Relaxed structures: amorphous SiO2/HfO2 with an oxide layer of 75% Li and 25% Mg

Each slab has the added oxide between SiO2 below and HfO2 above. Learned potentials melted, quenched and relaxed it. DFT then relaxed only its middle, for up to 12 steps.

A slab (Hf24Li6Mg2O101Si24), relaxed in r2SCAN:
157
Lattice="10.5 0 0 0 10.5 0 0 0 28" pbc="T T F"
O 2.121 7.28 5.448
O 0.8 4.905 5.464
O 0.813 2.128 5.81
O 10.127 7.461 5.819
O 3.674 9.359 5.754
O 4.831 1.484 5.858
O 3.021 3.514 5.925
Si 0.868 6.426 6.032
O 6.137 9.443 6.089
Si 1.425 3.586 6.213
O 0.05 10.174 6.223
Si 4.831 10.38 6.332
Si 3.241 7.932 6.42
Si 4.372 2.923 6.614
O 5.405 4.219 6.598
O 4.287 6.705 6.605
O 6.742 6.724 6.841
Si 9.913 8.779 6.773
Si 0.687 0.964 6.96
O 8.355 8.876 7.003
Si 6.857 8.357 7.085
Si 5.452 5.758 7.212
O 2.126 0.716 7.702
O 1.055 6.288 7.651
O 1.073 3.748 7.788
O 2.691 8.242 7.938
O 4.603 10.493 7.925
O 10.264 1.556 8.183
O 4.023 2.496 8.157
O 0.096 8.623 8.235
Si 1.317 7.613 8.541
Si 3.498 0.993 8.555
O 6.269 8.581 8.571
O 5.309 5.519 8.818
Si 0.381 2.865 8.943
O 9.624 3.191 9.912
O 3.449 0.916 10.145
O 1.641 3 10.059
O 1.454 7.332 10.128
Si 5.823 8.435 10.128
Si 5.055 5.444 10.364
O 9.336 6.517 10.428
O 4.424 9.138 10.649
O 3.497 5.134 10.669
O 7.974 1.301 10.819
O 5.503 6.967 10.786
O 7.078 9.138 10.874
O 6.052 4.357 10.995
Si 0.26 6.545 11.054
Si 2.255 4.115 11.17
Si 9.122 2.398 11.257
Si 4.193 0.109 11.357
O 1.039 5.165 11.476
Li 3.161 7.594 11.52
Li 8.316 7.582 11.549
Si 7.251 0.103 11.665
O 5.677 0.631 11.785
Li 1.744 1.674 11.864
O 10.279 1.639 12.098
O 8.4 3.608 12.122
Si 6.969 4.302 12.321
O 2.765 3.252 12.398
O 0.124 7.484 12.407
O 3.195 0.304 12.58
O 7.047 5.816 12.914
O 8.106 10.197 12.92
Li 4.141 2.203 13.131
Mg 9.904 0.097 13.283
O 2.658 7.876 13.326
O 6.117 3.451 13.391
Si 1.081 7.886 13.681
O 6.234 8.099 13.895
O 0.802 9.463 14.05
Mg 3.006 9.668 14.197
Si 6.482 6.532 14.301
Li 9.534 5.677 14.545
O 0.668 6.755 14.807
O 7.522 1.748 14.889
Si 6.305 2.785 14.87
Li 3.883 4.372 14.874
O 4.854 10.188 14.882
O 4.734 2.326 15.014
O 5.126 5.949 14.983
Si 6.098 9.171 15.13
O 7.846 6.455 15.199
O 7.515 9.626 15.756
O 6.533 3.773 16.104
O 5.504 8.281 16.41
O 9.954 2.211 16.535
O 9.818 4.948 16.512
O 2.895 4.974 16.479
O 2.67 10.227 16.504
Hf 8.147 0.971 16.633
Hf 4.297 1.088 16.581
O 2.529 2.268 16.588
Hf 1.107 6.092 16.685
O 9.884 10.25 16.676
Hf 4.487 6.458 17.02
O 2.543 7.473 17.039
Hf 1.002 1.052 17.122
Hf 8.284 6.318 17.148
O 6.157 0.617 17.162
O 6.34 5.84 17.472
O 10.206 7.333 17.506
O 4.625 2.66 17.97
O 7.949 2.561 18.073
Hf 9.775 3.566 18.107
Hf 2.799 3.658 18.135
Hf 6.306 3.86 18.1
O 7.84 7.964 18.185
Hf 2.922 9.027 18.24
Hf 9.61 9.066 18.246
Hf 6.214 9.251 18.153
O 1.084 5.012 18.522
O 0.997 2.408 18.598
O 4.333 5.07 18.642
O 4.585 7.868 18.572
O 4.352 10.404 18.608
O 8.256 4.979 18.682
O 1.045 10.05 18.653
O 8.057 10.376 18.657
O 2.767 3.884 20.303
O 6.264 3.886 20.305
O 9.766 3.881 20.307
O 2.766 9.133 20.318
O 6.265 9.134 20.319
O 9.765 9.13 20.317
O 2.767 1.159 20.506
O 6.269 1.159 20.508
O 9.767 1.153 20.511
O 2.766 6.411 20.503
O 6.271 6.411 20.508
O 9.768 6.409 20.504
Hf 1.018 0.044 20.802
Hf 4.517 0.046 20.802
Hf 8.016 0.044 20.804
Hf 1.017 5.296 20.788
Hf 4.517 5.299 20.788
Hf 8.019 5.296 20.792
Hf 2.768 2.635 21.888
Hf 6.267 2.634 21.889
Hf 9.768 2.63 21.89
Hf 2.767 7.877 21.898
Hf 6.269 7.88 21.899
Hf 9.769 7.877 21.898
O 1.018 1.486 22.32
O 4.518 1.488 22.319
O 8.018 1.485 22.324
O 1.02 3.925 22.259
O 4.513 3.927 22.259
O 8.013 3.923 22.261
O 1.017 6.731 22.319
O 4.517 6.732 22.318
O 8.023 6.73 22.322
O 1.017 9.172 22.274
O 4.516 9.172 22.274
O 8.012 9.171 22.275

A slab (Hf24Li6Mg2O101Si24), relaxed in r2SCAN:
157
Lattice="10.5 0 0 0 10.5 0 0 0 28" pbc="T T F"
O 8.537 1.519 5.424
O 7.318 6.586 5.526
O 7.627 9.33 5.46
O 8.149 4.062 5.699
O 9.685 7.836 5.656
O 0.241 3.421 5.766
O 1.026 5.926 5.93
Si 9.214 2.897 6.083
O 5.529 4.662 6.071
Si 8.112 7.9 6.09
Si 7.677 0.293 6.154
O 2.837 4.144 6.318
Si 7.079 5.138 6.26
Si 0.442 7.311 6.508
O 6.146 0.677 6.588
Si 1.261 4.443 6.568
O 1.574 8.473 6.774
Si 4.309 4.074 6.996
O 4.557 2.524 7.309
O 8.451 0.153 7.572
O 9.367 2.627 7.681
O 7.882 7.853 7.711
Si 5.653 1.527 7.907
O 7.405 5.312 7.852
O 10.353 6.924 7.959
O 3.285 7.091 8.072
O 0.984 4.418 8.187
Si 2.449 8.462 8.158
Si 8.473 1.536 8.441
O 4.376 4.827 8.431
O 7.002 2.208 8.51
O 3.362 9.729 8.506
Si 7.291 6.694 8.7
O 5.745 7.101 8.848
Si 0.143 5.6 8.945
Si 4.351 6.326 9.007
O 5.156 0.756 9.17
O 1.398 8.548 9.436
O 9.49 4.723 9.68
Si 3.821 0.135 9.836
O 8.935 1.22 9.966
Li 1.644 2.45 10.163
O 0.927 6.176 10.219
O 7.945 6.752 10.168
O 2.676 1.073 10.307
O 3.811 6.254 10.491
Si 0.857 7.731 10.706
O 7.316 9.176 10.944
O 4.66 9.9 11.112
Si 9.525 4.163 11.199
O 9.879 8.192 11.22
Si 8.259 7.892 11.305
Si 8.315 1.654 11.426
O 0.331 3.12 11.436
O 8.179 3.277 11.396
O 6.86 1.029 11.746
Si 6.164 10.046 11.732
Si 3.277 6.718 11.927
O 1.962 7.706 11.904
O 9.592 5.274 12.36
Li 6.085 6.388 12.46
O 9.428 1.331 12.601
O 4.49 7.562 12.566
O 7.695 7.414 12.735
O 3.06 5.357 12.772
Si 0.25 2.273 12.905
O 6.021 9.605 13.325
O 1.484 1.362 13.356
O 5.583 5.062 13.662
Si 10.053 5.042 13.946
O 0.102 3.463 13.98
Si 4.051 5.22 14.081
Hf 4.029 8.894 14.066
O 3.976 0.541 14.207
Li 0.634 8.091 14.251
O 2.105 9.464 14.336
O 0.619 6.159 14.363
Si 2.357 0.608 14.532
Hf 7.452 8.398 14.585
O 3.72 6.665 14.906
O 9.276 7.918 14.936
O 3.487 4.027 15.03
O 8.807 4.906 14.976
Mg 6.873 5.127 15.104
Mg 5.819 0.503 15.259
Li 1.919 5.412 15.458
O 7.707 10.202 15.501
O 6.502 7.044 15.579
O 4.913 9.075 15.807
O 2.098 1.175 16.019
O 7.449 2.772 16.281
O 5.607 4.933 16.634
O 0.388 5.013 16.707
Hf 9.783 6.935 16.694
O 0.399 8.783 16.68
O 5.036 1.565 16.825
Hf 4.631 7.017 16.781
O 9.956 1.595 16.863
Hf 4.103 3.476 16.893
Li 3.761 0.041 17.002
Hf 9.198 3.572 16.986
Hf 9.131 10.051 17.056
O 3.216 5.442 17.376
O 8.4 5.552 17.43
O 3.209 8.097 17.596
O 8.546 8.212 17.603
Hf 1.206 1.52 18.009
Hf 6.732 1.94 18.04
O 2.526 3.1 18.037
O 7.549 0.156 18.171
Hf 1.508 4.96 18.329
Hf 6.717 5.108 18.349
Hf 1.566 8.814 18.314
O 2.531 0.075 18.418
O 5.631 6.842 18.604
O 0.483 6.86 18.593
O 0.12 3.395 18.709
O 7.982 3.41 18.684
O 5.325 3.462 18.695
Li 7.159 8.727 18.652
O 10.474 10.36 18.737
O 1.268 1.647 20.393
O 6.515 1.651 20.372
O 1.266 5.151 20.396
O 6.513 5.156 20.375
O 1.268 8.653 20.394
O 6.513 8.662 20.371
O 9.241 1.648 20.58
O 3.986 1.654 20.576
O 3.984 5.155 20.572
O 9.241 5.152 20.583
O 3.984 8.655 20.574
O 9.24 8.651 20.578
Hf 5.102 3.405 20.856
Hf 10.355 3.4 20.877
Hf 5.101 6.906 20.853
Hf 10.356 6.903 20.877
Hf 5.103 10.405 20.855
Hf 10.358 10.4 20.875
Hf 7.763 1.65 21.961
Hf 2.522 1.651 21.975
Hf 2.523 5.152 21.975
Hf 7.764 5.153 21.962
Hf 2.523 8.653 21.976
Hf 7.764 8.653 21.959
O 6.47 3.407 22.329
O 6.471 6.912 22.325
O 6.471 10.409 22.331
O 1.226 3.402 22.352
O 3.67 3.404 22.39
O 8.91 3.4 22.393
O 1.227 6.904 22.352
O 3.671 6.902 22.391
O 8.911 6.903 22.395
O 1.227 10.404 22.352
O 3.672 10.402 22.392
O 8.913 10.399 22.394

A slab (Hf24Li6Mg2O101Si24), relaxed in r2SCAN:
157
Lattice="10.5 0 0 0 10.5 0 0 0 27" pbc="T T F"
O 0.289 7.352 5.048
O 8.168 8.371 5.046
O 7.539 0.433 5.206
O 5.524 9.154 5.178
O 8.546 5.795 5.256
O 2.95 8.216 5.253
O 7.878 3.098 5.582
Si 9.219 7.242 5.581
Si 7.068 9.426 5.648
O 3.415 0.221 5.908
Si 4.06 9.236 5.907
O 9.895 1.526 5.975
O 10.325 4.081 5.953
Si 1.636 7.568 5.974
Si 8.265 1.59 6.083
O 1.94 2.366 6.101
Si 8.732 4.411 6.074
Si 0.412 2.685 6.518
O 2.099 6.208 6.747
Si 2.875 1.327 6.952
O 9.375 7.399 7.198
O 1.203 8.597 7.164
O 7.112 9.356 7.28
O 4.313 8.902 7.458
O 4.19 2.051 7.598
O 8.316 4.594 7.618
O 7.849 1.303 7.662
O 9.588 9.929 7.912
Si 10.303 8.498 7.961
O 1.874 0.763 8.142
O 0.317 2.795 8.147
O 5.764 4.244 8.147
O 3.12 4.274 8.172
Si 2.657 5.803 8.222
Si 8.041 10.284 8.247
Si 4.426 3.384 8.501
O 3.954 6.67 8.677
Si 7.265 4.418 8.839
Si 4.096 8.275 8.935
Si 0.94 1.673 9.158
O 1.419 5.864 9.259
O 0.037 8.106 9.491
O 7.182 5.889 9.56
O 7.351 10.408 9.693
O 5.393 8.608 9.828
O 2.81 8.793 9.793
O 7.795 3.39 9.926
Li 6.854 1.857 10.007
O 4.845 2.822 9.982
O 10.271 0.993 10.106
O 1.974 2.323 10.205
Si 0.533 6.761 10.244
O 9.645 6.034 10.646
O 7.853 8.092 10.593
Si 6.678 9.186 10.567
Si 8.078 6.514 10.714
Li 9.507 3.792 11.238
Si 2.23 8.777 11.35
O 1.508 7.244 11.481
Si 10.237 0.306 11.627
Si 1.99 3.076 11.646
Si 4.81 3.239 11.577
O 0.997 9.807 11.572
O 3.366 4.011 11.661
O 0.832 4.114 11.895
O 5.925 4.303 12.037
O 6.333 9.852 11.992
O 8.886 9.998 12.039
O 7.676 6.127 12.236
O 5.045 1.882 12.363
Li 2.104 5.492 12.416
O 3.353 9.113 12.393
Mg 3.88 0.397 12.813
O 10.259 1.425 12.784
O 2.329 1.906 12.76
Si 7.219 4.697 12.91
O 8.419 3.628 12.977
Si 7.593 10.096 13.071
O 7.519 1.062 13.773
Li 7.268 7.153 13.968
Li 5.706 1.795 14.154
O 7.461 8.962 14.164
Hf 9.21 2.236 14.272
O 6.867 5.185 14.388
O 3.58 3.981 14.489
Hf 2.471 2.382 14.717
O 3.986 0.875 14.786
O 0.482 3.212 14.88
O 9.408 0.735 15.817
O 1.72 0.831 16.029
O 9.265 8.511 16.048
O 2.024 8.742 16.041
O 8.272 3.065 16.103
O 1.973 5.871 16.079
Mg 7.442 9.502 16.118
O 9.15 5.67 16.161
O 5.458 6.249 16.188
Hf 3.949 4.825 16.289
O 5.449 9.218 16.283
Hf 0.371 4.643 16.439
Hf 7.108 4.769 16.35
Hf 3.647 9.993 16.392
Hf 0.273 9.692 16.468
O 2.547 3.342 16.748
O 5.515 3.601 16.74
Hf 8.943 1.742 17.561
Hf 9.071 7.193 17.628
O 0.095 3.095 17.718
Hf 2.05 7.239 17.656
Hf 5.503 7.574 17.696
Hf 1.789 1.867 17.78
O 7.366 8.295 17.755
Li 5.583 1.905 17.902
O 3.675 8.466 17.925
O 3.599 0.761 17.974
O 7.313 0.764 17.985
O 0.326 8.361 17.993
O 0.157 0.523 18.113
O 7.336 5.745 18.099
O 0.333 5.836 18.135
O 3.673 5.846 18.115
O 1.995 1.782 19.78
O 5.491 1.779 19.779
O 8.994 1.777 19.778
O 1.987 7.03 19.774
O 5.494 7.028 19.776
O 8.996 7.027 19.776
O 1.992 4.504 19.97
O 5.494 4.502 19.97
O 8.994 4.499 19.966
O 1.994 9.756 19.971
O 5.493 9.752 19.968
O 8.994 9.752 19.967
Hf 0.244 0.372 20.262
Hf 3.744 0.373 20.262
Hf 7.244 0.37 20.261
Hf 0.242 5.622 20.258
Hf 3.743 5.62 20.258
Hf 7.245 5.619 20.259
Hf 1.993 3.037 21.363
Hf 5.493 3.034 21.361
Hf 8.993 3.035 21.361
Hf 1.992 8.284 21.359
Hf 5.493 8.285 21.358
Hf 8.994 8.284 21.359
O 0.244 1.744 21.734
O 3.744 1.745 21.735
O 7.243 1.743 21.73
O 0.243 6.993 21.732
O 3.739 6.995 21.726
O 7.245 6.993 21.728
O 0.241 4.186 21.788
O 3.743 4.186 21.788
O 7.245 4.185 21.789
O 0.242 9.435 21.788
O 3.744 9.435 21.788
O 7.242 9.434 21.787

A slab (Hf24Li6Mg2O101Si24), relaxed in r2SCAN:
157
Lattice="10.5 0 0 0 10.5 0 0 0 27" pbc="T T F"
O 8.62 4.161 5.069
O 0.747 5.16 5.227
O 5.714 4.137 5.261
O 2.702 7.331 5.354
O 5.277 7.773 5.541
O 3.892 2.138 5.689
Si 7.195 4.681 5.739
O 7.341 6.293 5.678
Si 10.064 4.243 5.889
Si 2.022 5.938 5.944
O 3.81 9.864 5.866
O 3.202 4.806 5.977
Si 4.367 3.67 6.112
Si 3.845 8.242 6.109
O 0.061 2.708 6.238
O 7.486 8.92 6.327
Si 6.628 7.547 6.395
O 9.301 0.423 6.507
Si 3.911 0.792 6.647
O 9.757 8.275 7.24
Si 8.727 9.537 7.158
O 7.202 4.192 7.277
O 9.688 4.899 7.34
O 1.394 6.51 7.326
Si 9.943 1.676 7.362
O 5.21 1.019 7.643
O 2.667 0.768 7.658
O 4.679 3.568 7.701
O 3.847 7.892 7.713
O 6.277 7.185 7.962
Si 0.535 7.675 8.047
Si 8.517 4.153 8.197
O 8.979 2.593 8.314
O 1.433 8.998 8.291
O 0.371 0.977 8.493
Si 5.148 2.332 8.63
Li 6.308 10.041 8.633
O 8.257 10.079 8.609
Si 1.675 0.043 8.695
Si 4.896 7.31 8.819
O 6.531 2.643 9.335
O 4.441 5.892 9.419
O 10.371 7.074 9.39
O 8.318 4.415 9.765
O 4.117 2.112 9.873
O 5.137 8.264 10.111
O 2.3 10.46 10.145
O 2.131 6.359 10.228
Si 8.062 0.152 10.258
O 6.484 0.02 10.42
Si 7.617 3.075 10.471
Li 4.588 10.066 10.572
O 8.482 1.698 10.684
Si 3.522 5.795 10.785
Si 0.66 6.73 10.768
O 9.116 9.711 11.031
O 3.556 4.286 11.325
Si 3.804 2.682 11.419
O 0.216 5.419 11.55
O 6.297 6.226 11.465
Si 2.273 0.37 11.729
Si 5.416 7.566 11.702
O 0.638 8.084 11.661
O 2.306 2.022 11.753
O 7.012 3.677 11.817
O 3.947 6.87 11.937
Si 10.206 9.329 12.177
O 0.78 0.097 12.317
O 3.594 10.208 12.282
O 4.817 2.197 12.531
Si 6.962 5.171 12.521
Li 0.481 2.299 12.578
O 8.434 5.772 12.626
O 6.016 8.645 12.67
Mg 5.4 0.212 12.935
Si 9.878 5.109 12.926
O 9.834 3.541 13.186
O 9.586 8.997 13.58
O 6.265 4.981 13.944
O 10.445 6.005 14.126
O 6.793 0.184 14.182
Li 5.06 3.304 14.229
Mg 7.698 8.848 14.162
Li 8.557 3.06 14.443
Li 0.579 7.86 14.401
O 7.743 7.255 15.49
O 4.73 1.667 15.745
O 8.496 1.774 15.798
O 1.315 1.599 15.869
O 4.668 4.342 15.887
O 8.415 4.534 15.869
O 1.488 6.925 15.887
O 4.736 6.865 15.864
O 1.294 9.615 15.872
O 1.418 4.39 15.974
Hf 6.488 5.719 16.013
O 4.741 9.673 15.966
O 8.369 9.727 16.012
Hf 6.511 0.44 16.108
Hf 10.249 5.586 16.105
Hf 3.052 0.431 16.296
Hf 10.077 0.456 16.342
Hf 3.095 5.713 16.383
O 9.95 7.154 17.347
Hf 1.331 2.988 17.444
Hf 4.835 3.018 17.4
Hf 8.334 3.097 17.397
Hf 4.831 8.247 17.427
Hf 8.186 8.241 17.372
Hf 1.309 8.291 17.425
O 6.593 1.929 17.536
O 3.089 1.859 17.708
O 6.53 7.067 17.679
O 10.08 1.869 17.76
O 6.561 4.424 17.756
O 3.081 7.136 17.81
O 6.542 9.634 17.836
O 3.08 4.389 17.928
O 10.111 4.389 17.851
O 10.127 9.649 17.907
O 3.001 9.666 17.879
O 1.313 3.248 19.544
O 8.32 3.247 19.544
O 4.812 3.253 19.542
O 4.816 8.501 19.549
O 1.317 8.497 19.552
O 8.325 8.496 19.553
O 1.312 0.525 19.747
O 4.814 0.527 19.741
O 8.317 0.523 19.746
O 1.315 5.775 19.745
O 4.816 5.779 19.737
O 8.317 5.776 19.741
Hf 3.066 4.665 20.026
Hf 6.565 4.666 20.025
Hf 10.066 4.662 20.03
Hf 3.063 9.913 20.034
Hf 6.564 9.914 20.034
Hf 10.066 9.911 20.038
Hf 1.313 2.002 21.132
Hf 4.813 2.002 21.126
Hf 8.314 2 21.13
Hf 1.316 7.248 21.136
Hf 4.817 7.249 21.132
Hf 8.319 7.247 21.135
O 3.063 3.297 21.5
O 6.562 3.296 21.496
O 10.064 3.296 21.505
O 3.064 8.545 21.508
O 6.567 8.545 21.505
O 10.069 8.543 21.515
O 3.064 0.857 21.556
O 6.562 0.856 21.554
O 10.062 0.854 21.56
O 3.069 6.102 21.553
O 6.566 6.103 21.553
O 10.065 6.101 21.558

A slab (Hf24Li6Mg2O101Si24), relaxed in r2SCAN:
157
Lattice="10.5 0 0 0 10.5 0 0 0 27" pbc="T T F"
O 6.755 5.609 5.06
O 3.919 6.022 5.05
O 9.316 6.219 5.068
O 10.026 8.776 5.067
O 8.464 3.611 5.235
O 1.366 6.71 5.233
O 8.96 0.891 5.449
Si 8.218 5.173 5.634
Si 10.4 7.28 5.634
O 2.693 2.35 5.747
Si 5.292 5.45 5.734
O 5.055 3.831 5.801
O 0.951 0.298 5.914
Si 9.948 10.167 5.917
Si 2.692 6.386 6.085
Si 8.991 2.382 6.154
O 4.995 1.237 6.442
Si 4.161 2.634 6.419
O 0.071 2.704 6.426
Si 1.38 1.749 6.513
O 3.12 7.67 6.979
O 5.401 6.365 7.101
O 5.299 9.043 7.053
O 2.547 5.173 7.178
O 8.339 5.241 7.253
O 10.437 7.407 7.265
O 9.418 9.768 7.415
O 8.08 2.36 7.508
Si 5.199 0.071 7.568
Si 4.609 7.704 7.636
O 3.86 3.095 7.941
O 1.715 1.569 8.076
O 6.625 0.3 8.275
Si 9.597 8.398 8.265
O 3.906 0.121 8.546
Si 3.162 4.442 8.505
O 8.208 7.57 8.534
Si 8.342 5.941 8.693
Si 7.813 1.387 8.801
Si 2.661 0.946 9.229
O 4.484 5.008 9.28
O 4.821 7.574 9.251
Li 5.344 3.227 9.425
O 9.187 0.826 9.492
O 1.991 4.269 9.52
O 6.896 5.728 9.495
O 9.453 5.394 9.734
O 7.144 2.467 9.837
O 10.089 8.556 9.769
O 1.499 0.134 10.037
Si 5.394 6.178 9.951
O 3.561 1.914 10.177
Si 0 0.71 10.571
Mg 1.366 3.664 11.179
Si 9.178 8.645 11.161
O 0.27 2.089 11.271
Si 9.224 5.403 11.368
Si 7.156 2.933 11.456
O 5.503 3.207 11.503
O 5.17 6.186 11.531
O 7.706 9.085 11.567
O 10.003 10.047 11.644
Si 4.09 2.347 11.675
O 7.965 4.381 11.662
O 9.288 7.047 11.734
Li 4.599 9.641 11.691
O 10.479 4.806 12.238
O 2.892 3.165 12.305
O 4.527 0.937 12.371
O 7.665 1.772 12.379
Mg 8.323 0.042 12.945
O 4.801 8.366 12.903
Si 4.978 6.793 13.069
Li 6.689 8.52 13.154
Li 2.013 2.066 13.493
Li 9.832 7.408 13.573
O 3.767 6.03 13.868
O 6.378 6.533 13.883
O 9.474 9.147 13.933
Hf 5.241 1.033 14.312
Hf 10.418 4.604 14.325
O 6.819 10.096 14.332
O 9.039 6.082 14.524
O 3.487 1.882 14.765
O 0.934 2.974 14.764
O 6.479 2.341 14.916
O 1.398 5.72 14.963
Si 2.998 5.892 15.298
Si 9.972 9.328 15.422
Hf 7.367 6.219 15.634
O 10.318 0.351 15.811
O 9.148 3.862 15.886
O 0.589 8.272 15.992
O 5.021 0.165 16.145
O 3.4 4.508 16.134
Hf 2.318 2.579 16.194
O 6.414 4.61 16.339
O 3.425 7.057 16.332
O 6.253 7.795 16.317
Hf 6.888 9.742 16.34
O 8.732 8.749 16.431
Hf 7.446 2.783 16.576
O 2.246 0.743 16.909
O 8.037 0.798 16.947
Li 1.837 9.446 16.913
O 8.716 6.166 17.38
Hf 9.99 1.034 17.682
Hf 4.833 4.245 17.682
Hf 10.093 7.683 17.707
Hf 4.675 7.858 17.703
O 0.728 2.767 17.847
Hf 9.863 4.417 17.772
Hf 4.016 0.566 17.859
O 3.58 2.644 17.856
O 6.08 2.702 18.115
O 3.284 9.251 18.097
O 8.763 2.806 18.192
O 0.68 6.04 18.198
O 5.914 9.58 18.215
O 5.458 6.087 18.298
O 0.255 9.64 18.258
O 4.708 0.853 19.858
O 9.958 0.858 19.855
O 4.712 4.354 19.858
O 9.961 4.359 19.857
O 4.714 7.859 19.86
O 9.965 7.851 19.858
O 1.983 0.852 20.051
O 7.233 0.854 20.054
O 1.987 4.354 20.053
O 7.237 4.355 20.052
O 1.992 7.853 20.052
O 7.239 7.852 20.053
Hf 0.869 2.604 20.338
Hf 6.119 2.604 20.341
Hf 0.871 6.104 20.342
Hf 6.123 6.103 20.342
Hf 0.872 9.601 20.338
Hf 6.12 9.602 20.343
Hf 3.454 0.852 21.44
Hf 8.704 0.854 21.439
Hf 3.454 4.351 21.442
Hf 8.706 4.354 21.441
Hf 3.458 7.852 21.443
Hf 8.708 7.852 21.442
O 4.746 2.603 21.81
O 9.996 2.606 21.808
O 4.749 6.101 21.811
O 10 6.103 21.813
O 4.749 9.604 21.815
O 9.998 9.605 21.806
O 2.305 2.601 21.868
O 7.556 2.605 21.869
O 2.308 6.103 21.871
O 7.559 6.103 21.871
O 2.307 9.601 21.867
O 7.558 9.602 21.868

A slab (Hf24Li6Mg2O101Si24), relaxed in r2SCAN:
157
Lattice="10.5 0 0 0 10.5 0 0 0 27" pbc="T T F"
O 9.346 1.275 5.15
O 10.116 6.56 5.135
O 10.09 9.16 5.066
O 9.196 4.045 5.281
O 2.081 8.043 5.375
Si 0.441 7.893 5.647
O 7.469 5.895 5.816
Si 9.2 10.285 5.841
Si 9.087 5.543 5.926
O 7.614 9.796 5.938
O 4.703 9.292 5.965
O 5.853 1.203 6.132
Si 9.341 2.633 6.07
O 4.55 5.86 6.122
Si 3.198 8.731 6.447
Si 6.062 10.117 6.477
O 5.995 3.833 6.593
Si 6.083 5.442 6.589
O 8.076 2.392 7.05
O 0.166 2.857 6.972
O 2.293 9.936 7.041
Si 6.465 2.39 7.075
O 10.027 10.475 7.247
Si 3.392 6.002 7.323
O 0.282 7.858 7.288
O 1.754 5.787 7.39
O 9.614 5.577 7.503
O 3.493 7.612 7.6
Si 1.002 10.329 7.941
O 6.267 6.156 8.032
Si 0.398 6.431 8.099
O 6.15 9.936 8.093
O 3.85 4.76 8.293
O 1.461 1.271 8.522
Si 0.568 2.601 8.514
O 6.029 2.026 8.592
O 1.475 3.785 9.082
Si 6.272 0.57 9.285
O 0.824 9.431 9.305
O 9.771 2.363 9.461
Si 3.027 3.978 9.491
Si 6.77 6.733 9.457
O 8.375 6.966 9.479
O 3.714 2.543 9.701
O 0.459 6.478 9.662
O 7.729 0.675 9.968
O 6.002 8.107 9.99
O 5.132 0.482 10.452
Si 9.596 6.7 10.541
Si 8.964 1.537 10.598
Si 0.289 9.444 10.816
O 3.01 4.663 10.936
O 6.384 5.989 10.914
Si 4.237 1.735 10.984
O 9.9 0.269 11.146
O 9.962 8.127 11.251
O 9.361 5.364 11.36
Si 6.031 7.535 11.545
O 8.616 2.503 11.836
O 1.589 9.507 11.845
O 2.976 1.248 11.861
O 5.14 2.693 11.944
O 7.388 8.098 12.251
Si 2.791 5.075 12.485
O 1.995 6.439 12.512
O 4.77 7.724 12.496
Mg 2.864 8.164 12.728
Si 2.034 0.323 12.819
Hf 8.534 4.369 12.88
Li 9.577 0.257 13.128
O 4.394 5.088 13.063
Si 5.174 3.633 13.267
O 0.749 1.031 13.372
Li 0.778 2.81 13.596
O 2.188 4.03 13.588
O 6.693 3.992 13.675
O 8.649 6.255 13.715
Si 8.088 7.755 13.697
O 3.022 10.094 13.881
O 9.217 8.901 14.102
O 9.758 3.674 14.246
Li 1.246 6.537 14.329
Li 4.391 0.879 14.357
Mg 4.771 6.86 14.396
O 4.45 2.84 14.491
O 2.795 7.6 14.622
O 6.799 7.857 14.71
Hf 2.986 3.912 15.623
Li 6.614 3.893 15.756
O 1.261 5.277 15.913
O 4.451 5.358 15.885
Hf 2.862 9.027 15.91
O 8.024 0.044 15.988
Hf 9.821 9.316 16.031
O 1.13 10.403 15.984
O 4.758 10.439 15.954
O 1.317 2.739 16.147
O 4.735 8.017 16.064
Hf 10.069 4.065 16.169
O 8.196 4.843 16.201
O 0.708 7.91 16.313
Hf 6.504 8.996 16.402
O 8.515 8.016 16.789
O 3.721 2.739 17.102
O 6.404 2.372 17.224
O 9.643 2.463 17.358
Hf 4.699 1.111 17.538
Hf 1.059 1.208 17.458
Hf 4.578 6.582 17.546
Hf 8.019 1.276 17.569
Hf 7.962 6.24 17.585
Hf 1.327 6.479 17.575
O 2.881 7.802 17.659
O 6.355 7.604 17.839
Li 5.107 3.742 17.876
O 2.844 0.195 17.997
O 9.962 5.452 17.98
O 9.896 10.45 17.963
O 2.919 5.231 18.066
O 6.245 5.154 18.094
O 6.421 10.384 18.085
O 1.128 1.17 19.694
O 4.639 1.165 19.698
O 8.139 1.169 19.695
O 1.123 6.418 19.691
O 4.639 6.415 19.693
O 8.127 6.42 19.694
O 1.128 3.894 19.884
O 4.631 3.889 19.882
O 8.129 3.893 19.886
O 1.134 9.145 19.88
O 4.636 9.142 19.886
O 8.135 9.143 19.891
Hf 2.88 5.008 20.172
Hf 6.38 5.012 20.177
Hf 9.877 5.012 20.175
Hf 2.884 10.261 20.177
Hf 6.387 10.26 20.18
Hf 9.884 10.264 20.178
Hf 1.129 2.428 21.276
Hf 4.632 2.427 21.277
Hf 8.131 2.427 21.277
Hf 1.13 7.678 21.271
Hf 4.633 7.674 21.274
Hf 8.133 7.675 21.278
O 2.881 1.136 21.645
O 6.388 1.137 21.649
O 2.881 6.385 21.636
O 9.878 6.386 21.646
O 9.884 1.136 21.651
O 2.88 3.576 21.702
O 6.377 3.578 21.706
O 9.879 3.579 21.704
O 6.382 6.385 21.65
O 2.881 8.825 21.702
O 6.381 8.827 21.708
O 9.887 8.828 21.704
